Relaxed structures from a DFT study of a Si vacancy near the interface of SiO2 on Si(001) under 1.5% biaxial compression

They can include metastable forms and reference structures, such as a clean host or a free molecule. Learned potentials proposed many of the starting structures, and made any amorphous part.

A periodic cell (H6O69Si132, charge -2), relaxed in r2SCAN:
207
Lattice="10.7253 0 0 0 10.7253 0 0.5164 0.1638 30.357" pbc="T T T"
O 2.765 8.038 0.13
O 8.181 2.632 0.229
Si 4.341 4.017 0.623
Si 1.618 6.959 0.617
Si 3.879 9.156 0.612
Si 1.252 1.278 0.723
Si 7.126 1.496 0.792
Si 9.289 3.696 0.83
Si 7.32 7.229 0.785
Si 8.988 8.936 0.776
Si 2.756 5.277 1.856
Si 2.777 0.012 1.971
Si 8.188 5.402 1.997
Si 0.084 8.053 2
Si 5.472 8.053 1.972
Si 5.576 2.695 2.079
Si 8.157 10.645 2.145
Si 10.735 2.542 2.215
Si 4.133 6.609 3.295
Si 4.147 1.329 3.368
Si 1.454 3.986 3.364
Si 6.871 4.056 3.443
Si 9.557 6.655 3.422
Si 1.434 9.394 3.382
Si 6.716 9.377 3.464
Si 9.464 1.205 3.582
Si 2.791 7.981 4.69
Si 8.142 2.649 4.835
Si 2.797 2.655 4.754
Si 0.143 5.309 4.798
Si 5.447 5.333 4.778
Si 8.137 7.998 4.757
Si 5.424 10.723 4.83
Si 0.134 10.634 4.881
Si 1.476 6.67 6.149
Si 6.8 6.664 6.15
Si 4.091 9.317 6.139
Si 1.47 1.311 6.17
Si 6.789 1.318 6.204
Si 4.126 3.977 6.17
Si 9.518 3.966 6.177
Si 9.47 9.299 6.197
Si 2.787 5.323 7.548
Si 8.14 5.301 7.515
Si 5.453 7.998 7.527
Si 2.776 10.664 7.532
Si 5.454 2.64 7.575
Si 10.843 2.623 7.558
Si 10.829 7.965 7.551
Si 8.14 10.673 7.56
Si 4.122 1.26 8.918
Si 9.495 1.285 8.943
Si 1.45 3.962 8.93
Si 6.822 3.975 8.934
Si 9.479 6.612 8.907
Si 4.128 6.663 8.936
Si 1.43 9.338 8.919
Si 6.788 9.322 8.927
Si 2.803 2.611 10.29
Si 8.15 2.621 10.326
Si 5.48 5.314 10.304
Si 10.791 5.267 10.293
Si 8.13 7.946 10.275
Si 2.775 8.02 10.305
Si 5.439 10.644 10.31
Si 10.83 10.665 10.323
Si 1.409 6.634 11.611
Si 9.457 9.287 11.642
Si 1.485 1.275 11.687
Si 6.772 1.269 11.67
Si 4.156 3.944 11.664
Si 9.476 3.953 11.742
Si 6.803 6.638 11.713
Si 4.117 9.33 11.742
Si 2.809 5.342 12.943
Si 10.771 7.925 13.006
Si 8.073 10.584 13.001
Si 5.478 2.609 13.091
Si 10.893 2.617 13.06
Si 8.085 5.265 13.135
Si 5.412 7.915 13.102
Si 2.811 10.707 13.142
Si 9.494 1.173 14.268
Si 1.472 9.182 14.339
Si 1.529 4.039 14.371
Si 4.203 6.43 14.457
Si 9.454 6.616 14.468
Si 6.724 9.307 14.469
Si 4.122 1.398 14.579
Si 6.772 3.912 14.572
Si 10.822 10.519 15.606
Si 8.285 2.517 15.726
Si 2.771 7.804 15.714
Si 3.207 3.233 15.849
Si 10.979 5.408 15.761
Si 8.081 7.945 15.823
Si 5.474 10.717 15.916
Si 5.142 4.697 16.151
O 1.139 0.825 16.351
Si 10.024 3.605 16.866
O 5.599 6.072 16.998
Si 3.907 9.347 17.039
Si 9.332 9.462 17.069
Si 7.227 1.029 17.207
Si 1.968 6.164 17.194
O 2.517 2.714 17.299
Si 1.003 2.09 17.356
O 5.524 3.676 17.491
Si 6.802 7.018 17.585
O 8.295 10.59 17.673
H 2.951 10.236 17.762
H 9.604 3.929 18.244
O 9.995 8.729 18.381
O 1.268 6.94 18.522
O 6.869 1.808 18.618
Si 5.325 8.469 18.638
O 0.53 1.439 18.786
Si 6.318 3.326 18.828
O 7.531 4.359 19.195
O 9.553 6.242 19.237
Si 10.633 7.455 19.163
Si 7.958 5.926 19.364
O 5.885 9.789 19.467
O 4.719 7.474 19.831
O 5.373 3.344 20.151
Si 10.734 1.34 20.295
O 9.129 1.216 20.599
O 10.986 7.999 20.662
O 4.479 0.932 20.818
O 7.658 6.325 20.94
Si 5.491 10.409 20.898
O 0.651 10.694 20.909
O 0.435 2.703 21.034
Si 4.513 2.501 21.207
O 3.014 3.053 21.228
Si 4.511 7.677 21.415
Si 10.723 9.336 21.508
O 6.838 0.212 21.611
O 9.109 9.542 21.624
Si 8.429 0.284 21.73
O 1.403 5.048 21.77
O 2.998 7.257 21.799
O 4.785 9.237 21.782
Si 1.587 3.423 21.874
O 5.501 6.758 22.315
Si 6.993 6.143 22.388
Si 2.255 6.106 22.637
O 5.161 2.653 22.695
O 6.959 4.582 22.837
O 0.621 9.163 22.984
O 8.721 0.828 23.235
O 1.396 2.87 23.382
O 3.379 5.211 23.393
O 7.786 6.941 23.569
Si 6.13 3.478 23.678
O 1.356 6.773 23.799
H 1.901 3.253 24.105
Si 0.677 8.168 24.234
O 7.091 2.461 24.481
Si 7.994 1.133 24.636
O 5.272 4.231 24.837
O 9.943 7.812 24.787
Si 3.873 5.019 24.904
Si 8.509 7.146 24.992
O 7.069 10.603 25.137
O 1.5 8.897 25.401
O 2.722 4.106 25.606
O 4.03 6.442 25.635
O 9.162 1.403 25.723
O 8.636 5.71 25.755
O 7.731 8.166 25.982
O 5.252 8.771 26.051
Si 6.739 9.419 26.197
O 0.722 2.615 26.454
H 2.932 10.621 26.537
Si 4.416 7.554 26.74
Si 2.13 9.421 26.784
Si 9.944 2.17 26.896
Si 1.999 3.486 26.909
O 9.148 3.536 27.255
Si 8.819 5.122 27.251
O 3.078 8.219 27.356
O 3.047 2.518 27.66
O 5.161 4.113 27.71
O 6.864 10.029 27.699
O 0.956 9.77 27.84
O 1.614 4.702 27.892
O 5.263 6.786 27.894
O 5.331 1.408 28.021
O 10.024 5.942 27.982
O 10.069 1.144 28.146
O 7.46 5.335 28.084
Si 4.499 2.755 28.32
Si 5.893 5.391 28.419
Si 6.075 0.189 28.798
Si 0.555 5.428 28.872
Si 10.779 10.606 28.885
O 1.328 6.621 29.626
O 9.706 9.593 29.554
O 5.007 9.984 29.589
H 7.563 7.166 29.705
O 7.104 0.853 29.834
O 4.384 3.013 29.911
O 10.719 4.344 29.92
O 5.672 5.265 30.025
O 0.942 0.393 30.124
H 2.307 2.457 30.173

A periodic cell (H6O69Si132, charge +2), relaxed in HSE06:
207
Lattice="10.7253 0 0 0 10.7253 0 0.5164 0.1638 30.357" pbc="T T T"
O 2.791 8.004 0.174
O 8.202 2.614 0.269
Si 4.325 4.002 0.625
Si 1.642 6.931 0.639
Si 3.898 9.124 0.637
Si 1.258 1.218 0.717
Si 7.141 1.48 0.798
Si 9.32 3.665 0.85
Si 7.339 7.194 0.8
Si 9.005 8.902 0.764
Si 2.773 5.257 1.889
Si 8.209 5.371 2.006
Si 0.092 8.024 2.003
Si 5.495 8.014 1.985
Si 2.782 10.697 1.985
Si 5.576 2.67 2.07
Si 8.175 10.612 2.135
Si 0.043 2.501 2.221
Si 4.159 6.576 3.308
Si 4.161 1.295 3.358
Si 1.472 3.949 3.37
Si 6.881 4.025 3.428
Si 9.577 6.622 3.421
Si 1.444 9.356 3.383
Si 6.739 9.344 3.456
Si 9.485 1.164 3.571
Si 2.816 2.615 4.747
Si 2.808 7.948 4.681
Si 8.155 7.961 4.744
Si 8.157 2.614 4.806
Si 0.162 5.274 4.789
Si 5.475 5.295 4.779
Si 5.44 10.689 4.811
Si 0.148 10.595 4.877
Si 9.533 3.928 6.149
Si 1.5 6.632 6.127
Si 6.83 6.627 6.141
Si 4.11 9.283 6.117
Si 1.491 1.268 6.155
Si 6.808 1.283 6.169
Si 4.15 3.932 6.152
Si 9.487 9.256 6.179
Si 0.133 2.588 7.525
Si 5.471 2.586 7.549
Si 2.82 5.291 7.517
Si 8.172 5.26 7.5
Si 10.85 7.921 7.521
Si 5.472 7.963 7.498
Si 2.794 10.617 7.515
Si 8.155 10.642 7.519
Si 4.143 1.204 8.898
Si 9.512 1.243 8.895
Si 1.481 3.925 8.875
Si 6.835 3.929 8.887
Si 4.154 6.628 8.904
Si 9.52 6.569 8.887
Si 1.446 9.284 8.887
Si 6.811 9.294 8.878
Si 2.82 2.581 10.235
Si 8.161 7.931 10.209
Si 8.155 2.575 10.273
Si 10.863 5.237 10.265
Si 5.508 5.27 10.257
Si 2.787 7.959 10.275
Si 5.449 10.573 10.29
Si 10.845 10.621 10.269
Si 1.502 1.234 11.604
Si 6.81 1.2 11.616
Si 4.165 3.92 11.604
Si 9.538 3.876 11.641
Si 1.483 6.57 11.633
Si 6.843 6.616 11.623
Si 9.488 9.245 11.592
Si 4.119 9.241 11.719
Si 10.886 2.528 12.995
Si 5.444 2.552 13.008
Si 2.852 5.242 13.003
Si 8.225 5.324 12.993
Si 10.817 7.897 12.957
Si 8.09 10.518 12.962
Si 5.454 7.827 13.07
Si 2.82 10.69 13.058
Si 9.496 1.11 14.227
Si 7.043 3.75 14.155
Si 1.501 3.901 14.337
Si 1.463 9.225 14.266
Si 9.533 6.62 14.45
Si 6.695 9.269 14.397
Si 4.13 1.317 14.519
Si 4.246 6.389 14.528
Si 2.888 7.982 15.605
Si 8.309 2.548 15.656
Si 10.96 5.28 15.712
Si 8.04 7.918 15.724
Si 10.813 10.483 15.654
Si 3.052 2.959 15.841
Si 5.49 10.689 15.835
O 1.096 0.749 16.451
Si 4.245 4.86 16.533
Si 9.986 3.57 16.904
Si 1.789 6.502 16.969
Si 9.142 9.548 16.995
Si 7.11 1.157 17.07
Si 4.096 9.305 17.084
O 2.41 2.623 17.356
Si 0.901 2.006 17.464
O 5.515 4.527 17.52
O 3.076 5.587 17.455
O 8.195 10.739 17.61
H 3.15 10.135 17.882
Si 7.612 7.513 17.999
O 6.566 2.153 18.248
H 9.45 3.933 18.223
O 1.035 7.238 18.224
O 9.284 8.396 18.346
Si 6.164 3.648 18.748
Si 5.597 8.561 18.714
O 0.366 1.392 18.852
O 7.492 4.455 19.239
Si 10.508 7.481 19.183
O 5.888 9.994 19.435
O 9.743 6.093 19.487
Si 8.117 5.889 19.628
O 5.042 7.512 19.842
O 5.165 3.52 19.986
Si 10.637 1.488 20.406
O 10.987 8.323 20.438
O 4.453 1.079 20.727
O 9.035 1.369 20.68
O 0.381 2.922 20.929
Si 5.441 10.558 20.896
O 0.581 0.177 21.093
O 7.796 6.298 21.139
Si 4.447 2.642 21.151
O 2.939 3.133 21.243
Si 4.632 7.745 21.412
Si 10.652 9.486 21.526
O 9.034 9.634 21.511
O 6.774 0.319 21.638
O 3.134 7.218 21.646
O 4.722 9.341 21.682
Si 8.363 0.366 21.783
O 1.411 5.192 21.781
Si 1.518 3.565 21.872
O 5.635 6.949 22.384
O 5.226 2.785 22.547
Si 2.373 6.18 22.626
Si 7.064 6.227 22.589
O 6.937 4.686 23.016
O 0.483 9.117 22.96
O 8.714 0.782 23.292
O 1.238 2.97 23.333
O 3.454 5.233 23.362
Si 6.101 3.485 23.708
O 7.897 7.032 23.698
O 1.589 6.945 23.788
H 1.692 3.303 24.114
Si 0.749 8.227 24.272
O 7.053 2.419 24.426
Si 7.967 1.121 24.688
O 5.162 4.083 24.872
Si 3.833 4.981 24.912
O 10.115 7.695 24.909
Si 8.627 7.168 25.137
O 7.051 10.594 25.171
O 1.546 9.108 25.336
O 2.603 4.133 25.547
O 4.072 6.383 25.641
O 9.115 1.432 25.765
O 8.65 5.715 25.852
O 5.346 8.674 26.035
O 7.892 8.25 26.077
Si 6.78 9.406 26.244
O 0.694 2.599 26.461
H 3.015 10.673 26.621
Si 4.441 7.516 26.73
Si 2.182 9.481 26.777
Si 9.929 2.161 26.942
Si 1.963 3.488 26.891
O 9.15 3.525 27.336
Si 8.819 5.107 27.342
O 3.091 8.217 27.266
O 3.053 2.547 27.607
O 5.178 4.103 27.735
O 6.835 10.033 27.733
O 1 9.768 27.842
O 1.591 4.693 27.885
O 5.24 6.767 27.925
O 5.297 1.403 28.073
O 10.009 5.929 28.085
O 10.076 1.107 28.163
O 7.453 5.332 28.15
Si 4.478 2.763 28.323
Si 5.883 5.382 28.452
Si 6.058 0.192 28.83
Si 0.572 5.403 28.908
Si 10.792 10.565 28.885
O 9.729 9.531 29.547
O 5.017 9.979 29.642
O 1.371 6.578 29.659
H 7.57 7.12 29.729
O 7.103 0.851 29.855
O 4.319 3.037 29.913
O 10.778 4.314 29.975
H 2.325 2.368 30.149
O 5.655 5.261 30.06
O 0.913 0.333 30.167

A periodic cell (H6O69Si132, charge +2), relaxed in HSE06:
207
Lattice="10.7253 0 0 0 10.7253 0 0.5164 0.1638 30.357" pbc="T T T"
O 2.78 8.026 0.174
O 8.196 2.629 0.273
Si 4.34 4.016 0.637
Si 1.634 6.947 0.632
Si 3.888 9.146 0.637
Si 1.25 1.253 0.734
Si 7.141 1.493 0.811
Si 9.309 3.689 0.848
Si 7.327 7.212 0.803
Si 8.992 8.919 0.773
Si 2.773 5.278 1.884
Si 8.196 5.391 2.012
Si 0.084 8.038 2.003
Si 5.485 8.04 1.987
Si 2.773 10.718 1.989
Si 5.576 2.682 2.085
Si 8.174 10.63 2.149
Si 10.762 2.54 2.23
Si 4.148 6.603 3.306
Si 4.15 1.314 3.365
Si 1.469 3.982 3.374
Si 6.873 4.043 3.44
Si 9.566 6.642 3.424
Si 1.432 9.375 3.383
Si 6.729 9.366 3.462
Si 9.482 1.192 3.575
Si 2.805 2.64 4.748
Si 2.794 7.969 4.683
Si 8.143 7.983 4.748
Si 8.15 2.633 4.817
Si 0.15 5.298 4.794
Si 5.458 5.318 4.775
Si 5.428 10.71 4.818
Si 0.138 10.617 4.878
Si 6.813 6.643 6.138
Si 1.484 6.657 6.134
Si 4.094 9.305 6.119
Si 1.478 1.294 6.153
Si 6.796 1.304 6.179
Si 9.525 3.948 6.157
Si 4.133 3.962 6.154
Si 9.472 9.284 6.181
Si 5.465 2.628 7.544
Si 10.846 2.602 7.531
Si 2.789 5.304 7.525
Si 8.154 5.28 7.497
Si 10.833 7.949 7.521
Si 5.452 7.974 7.491
Si 2.783 10.651 7.511
Si 8.137 10.658 7.532
Si 4.129 1.255 8.88
Si 9.493 1.267 8.904
Si 1.448 3.945 8.896
Si 6.833 3.952 8.905
Si 4.134 6.64 8.901
Si 9.494 6.596 8.878
Si 1.431 9.319 8.881
Si 6.782 9.296 8.877
Si 2.812 2.61 10.246
Si 8.129 7.929 10.217
Si 5.436 10.62 10.249
Si 8.152 2.595 10.293
Si 10.799 5.247 10.266
Si 5.488 5.293 10.26
Si 2.77 7.988 10.255
Si 10.824 10.64 10.271
Si 6.781 1.21 11.607
Si 1.474 1.267 11.603
Si 4.178 3.928 11.624
Si 1.433 6.603 11.584
Si 9.445 9.264 11.582
Si 9.475 3.937 11.702
Si 6.815 6.624 11.656
Si 4.093 9.318 11.664
Si 2.836 5.318 12.935
Si 10.747 7.88 12.931
Si 5.463 2.527 13.001
Si 10.898 2.593 12.993
Si 5.469 7.975 13.004
Si 8.092 10.56 12.961
Si 2.77 10.683 13.046
Si 8.061 5.24 13.088
Si 9.491 1.185 14.205
Si 1.302 9.28 14.233
Si 1.584 3.957 14.312
Si 9.441 6.605 14.415
Si 4.078 6.704 14.367
Si 6.729 9.316 14.442
Si 4.106 1.287 14.472
Si 6.779 3.799 14.455
Si 8.285 2.495 15.646
Si 10.856 5.196 15.645
Si 2.779 8.146 15.606
Si 10.695 10.538 15.615
O 4.796 5.966 15.676
Si 3.166 3.001 15.793
Si 8.015 7.881 15.794
Si 5.47 10.715 15.862
Si 5.132 4.402 16.038
O 1.045 0.735 16.443
Si 1.409 6.741 16.75
Si 9.951 3.517 16.927
Si 7.147 1.117 17.123
Si 3.929 9.469 17.109
Si 9.178 9.51 17.138
O 2.444 2.684 17.27
Si 0.948 2.019 17.431
O 5.682 4.425 17.591
O 8.172 10.676 17.677
Si 7.065 7.197 17.771
H 3.01 10.364 17.855
H 9.496 3.978 18.244
O 1.14 7.122 18.281
O 6.683 2.074 18.366
O 9.853 8.789 18.435
Si 5.288 8.459 18.673
Si 6.304 3.574 18.847
O 0.503 1.44 18.862
Si 10.607 7.583 19.218
O 7.602 4.432 19.336
O 9.648 6.285 19.335
O 5.862 9.8 19.408
Si 8.073 5.962 19.576
O 4.723 7.447 19.82
O 5.272 3.482 20.059
Si 10.745 1.39 20.407
O 0.437 8.136 20.602
O 4.585 1.015 20.709
O 9.144 1.217 20.655
Si 5.505 10.437 20.869
O 0.435 2.792 21.043
O 0.723 10.785 21.017
O 7.757 6.412 21.08
Si 4.525 2.565 21.177
O 3.009 3.045 21.221
Si 4.505 7.699 21.429
Si 10.827 9.397 21.578
O 9.207 9.526 21.599
O 6.888 10.84 21.557
O 4.717 9.285 21.689
Si 8.466 0.236 21.774
O 1.441 5.071 21.831
O 3.016 7.235 21.785
Si 1.608 3.449 21.925
O 5.548 6.848 22.301
Si 7.013 6.214 22.521
O 5.251 2.699 22.604
Si 2.315 6.109 22.708
O 6.955 4.647 22.885
O 0.704 9.139 23.022
O 8.723 0.739 23.274
O 1.428 2.84 23.394
O 3.458 5.215 23.411
Si 6.16 3.481 23.688
O 7.758 7.012 23.691
O 1.463 6.801 23.871
H 1.874 3.209 24.162
Si 0.735 8.171 24.308
O 7.139 2.447 24.418
Si 8.005 1.113 24.674
O 9.993 7.773 24.772
O 5.264 4.142 24.855
Si 3.896 4.982 24.946
Si 8.553 7.176 25.095
O 7.057 10.616 25.18
O 1.503 8.944 25.464
O 2.704 4.096 25.597
O 9.175 1.406 25.735
O 4.094 6.395 25.668
O 8.648 5.73 25.819
O 7.843 8.24 26.071
O 5.321 8.713 26.054
Si 6.768 9.427 26.249
O 0.733 2.599 26.457
H 2.994 10.622 26.588
Si 4.465 7.526 26.763
Si 2.185 9.43 26.843
Si 9.963 2.157 26.916
Si 2 3.475 26.918
O 9.174 3.524 27.277
Si 8.836 5.106 27.303
O 3.127 8.201 27.355
O 3.06 2.522 27.66
O 5.173 4.112 27.744
O 6.847 10.041 27.742
O 1.613 4.687 27.898
O 5.301 6.775 27.93
O 1.035 9.769 27.924
O 10.034 5.929 28.035
O 10.094 1.114 28.149
O 5.329 1.42 28.078
O 7.481 5.302 28.139
Si 4.494 2.765 28.346
Si 5.915 5.377 28.456
Si 6.07 0.2 28.839
Si 0.576 5.411 28.895
Si 10.789 10.585 28.913
O 9.711 9.556 29.557
O 5.012 9.996 29.641
O 1.363 6.592 29.651
H 7.566 7.137 29.73
O 7.11 0.849 29.873
O 4.342 3.038 29.934
O 10.753 4.338 29.962
O 5.686 5.258 30.064
O 0.87 0.375 30.21
H 2.321 2.387 30.151

A periodic cell (H6O69Si132, charge +1, net moment 1 μB), relaxed in HSE06:
207
Lattice="10.7253 0 0 0 10.7253 0 0.5164 0.1638 30.357" pbc="T T T"
O 2.802 8.043 0.164
O 8.204 2.659 0.25
Si 4.375 4.027 0.617
Si 1.653 6.965 0.618
Si 3.909 9.16 0.637
Si 1.291 1.266 0.72
Si 7.163 1.51 0.79
Si 9.322 3.715 0.827
Si 7.358 7.242 0.794
Si 9.025 8.946 0.781
Si 2.805 5.298 1.858
Si 2.815 0.023 1.981
Si 8.23 5.422 1.998
Si 0.122 8.069 1.998
Si 5.516 8.067 1.977
Si 5.613 2.712 2.074
Si 8.205 10.666 2.14
Si 0.06 2.563 2.195
Si 1.494 4.007 3.346
Si 4.181 6.629 3.289
Si 4.187 1.349 3.355
Si 6.907 4.085 3.427
Si 9.598 6.676 3.412
Si 1.471 9.414 3.376
Si 6.759 9.402 3.449
Si 9.514 1.235 3.564
Si 2.835 2.677 4.726
Si 2.843 8.009 4.666
Si 8.182 8.028 4.731
Si 5.47 0.028 4.806
Si 8.19 2.688 4.801
Si 0.192 5.335 4.772
Si 5.501 5.366 4.768
Si 0.184 10.671 4.864
Si 4.165 4.002 6.124
Si 9.561 4.006 6.145
Si 1.53 6.698 6.106
Si 6.856 6.705 6.134
Si 4.142 9.348 6.108
Si 1.519 1.347 6.157
Si 6.835 1.359 6.156
Si 9.516 9.336 6.156
Si 0.16 2.674 7.524
Si 5.493 2.675 7.517
Si 2.839 5.352 7.497
Si 8.208 5.352 7.494
Si 0.165 8.005 7.486
Si 5.511 8.049 7.499
Si 2.834 10.691 7.502
Si 8.193 10.727 7.497
Si 4.181 1.294 8.873
Si 9.534 1.33 8.887
Si 1.49 4.024 8.886
Si 6.851 4.019 8.859
Si 4.18 6.689 8.87
Si 9.566 6.681 8.868
Si 1.479 9.36 8.869
Si 6.856 9.398 8.871
Si 2.83 2.642 10.204
Si 8.168 2.675 10.24
Si 5.537 5.364 10.237
Si 2.824 8.02 10.239
Si 8.229 8.052 10.197
Si 10.872 10.697 10.245
Si 10.884 5.363 10.279
Si 5.524 10.713 10.277
Si 4.176 3.979 11.547
Si 1.512 1.303 11.591
Si 9.485 4.037 11.605
Si 6.904 6.73 11.568
Si 4.19 9.324 11.615
Si 9.53 9.371 11.625
Si 6.85 1.35 11.659
Si 1.507 6.707 11.666
Si 10.848 2.662 12.878
Si 5.497 2.735 13.012
Si 2.924 5.329 12.957
Si 8.16 5.401 13.01
Si 5.558 7.987 12.987
Si 10.856 8.047 13.031
Si 2.869 10.682 12.964
Si 8.169 10.687 13.003
Si 1.461 4.005 14.209
Si 9.499 1.389 14.28
Si 4.494 6.404 14.338
Si 4.217 1.282 14.353
Si 6.611 4.292 14.374
Si 9.496 6.728 14.424
Si 1.592 9.313 14.362
Si 6.813 9.374 14.408
Si 2.672 2.533 15.546
Si 8.109 2.798 15.646
Si 10.913 5.339 15.638
Si 3.035 7.847 15.636
Si 0.282 0.125 15.661
Si 8.214 8.139 15.817
Si 5.517 10.735 15.834
O 1.373 1.426 16.366
Si 9.826 3.755 16.924
Si 1.765 6.415 16.966
Si 3.973 9.433 17.039
Si 7.153 1.213 17.085
Si 9.414 9.742 17.089
O 2.861 5.299 17.447
O 8.301 0.129 17.536
Si 3.247 3.735 17.503
H 2.879 10.311 17.546
Si 6.936 7.291 17.621
Si 0.737 2.306 17.73
O 4.759 3.69 18.049
H 9.369 4.25 18.225
O 1.092 7.092 18.281
O 6.678 1.998 18.433
O 2.082 2.963 18.38
O 9.925 8.916 18.397
O 10.807 1.248 18.745
Si 5.296 8.523 18.68
Si 6.054 3.379 18.998
O 7.193 4.538 19.02
O 9.446 6.343 19.145
Si 10.515 7.567 19.105
Si 7.846 6.015 19.369
O 5.824 9.808 19.551
O 4.678 7.45 19.765
Si 10.59 1.242 20.369
O 5.511 3.196 20.487
O 10.964 7.999 20.589
O 9.025 1.15 20.777
O 0.474 2.622 20.899
O 0.613 10.641 20.904
O 4.461 0.839 21.021
O 7.672 6.226 20.971
Si 5.449 10.301 21.05
O 3.037 2.975 21.338
Si 4.447 7.546 21.376
Si 4.514 2.388 21.469
Si 10.741 9.277 21.55
O 2.942 7.082 21.698
O 1.365 4.922 21.804
O 4.705 9.085 21.81
O 9.139 9.469 21.75
O 6.811 10.734 21.775
Si 8.392 0.17 21.918
Si 1.554 3.305 21.885
O 5.454 6.6 22.196
Si 6.947 6.034 22.412
Si 2.236 5.989 22.65
O 6.92 4.476 22.847
O 5.114 2.531 22.955
O 0.748 9.071 22.953
O 1.265 2.694 23.343
O 8.692 0.765 23.377
O 3.384 5.141 23.405
O 7.648 6.869 23.602
Si 6.134 3.443 23.82
O 1.361 6.693 23.795
H 1.725 3.036 24.114
Si 0.667 8.083 24.222
O 7.139 2.48 24.616
O 9.876 7.761 24.581
Si 7.985 1.118 24.782
O 5.293 4.283 24.913
Si 3.852 4.999 24.938
Si 8.472 7.118 24.973
O 7.02 10.617 25.231
O 1.388 8.78 25.457
O 2.714 4.054 25.603
O 3.961 6.437 25.639
O 9.17 1.359 25.842
O 8.664 5.711 25.761
O 7.768 8.179 25.967
O 5.269 8.716 26.063
Si 6.736 9.386 26.246
H 2.885 10.577 26.381
O 0.735 2.599 26.487
Si 4.395 7.53 26.747
Si 2.103 9.399 26.762
Si 2.015 3.467 26.933
Si 9.966 2.175 26.971
O 9.173 3.551 27.283
Si 8.844 5.136 27.263
O 3.078 8.235 27.357
O 3.075 2.514 27.682
O 5.213 4.08 27.732
O 0.989 9.819 27.85
O 6.862 9.973 27.753
O 1.638 4.698 27.897
O 5.234 6.745 27.889
O 10.055 5.954 27.985
O 5.353 1.393 28.052
O 7.482 5.37 28.082
O 10.114 1.185 28.243
Si 4.526 2.742 28.341
Si 5.916 5.379 28.417
Si 6.1 0.181 28.828
Si 0.586 5.438 28.869
Si 10.814 10.611 28.92
O 1.369 6.618 29.636
O 9.74 9.582 29.564
O 5.033 10.003 29.639
H 7.6 7.166 29.72
O 7.137 0.856 29.852
O 4.394 3.022 29.93
O 10.748 4.369 29.93
O 5.709 5.266 30.028
H 2.34 2.408 30.131
O 0.962 0.343 30.195
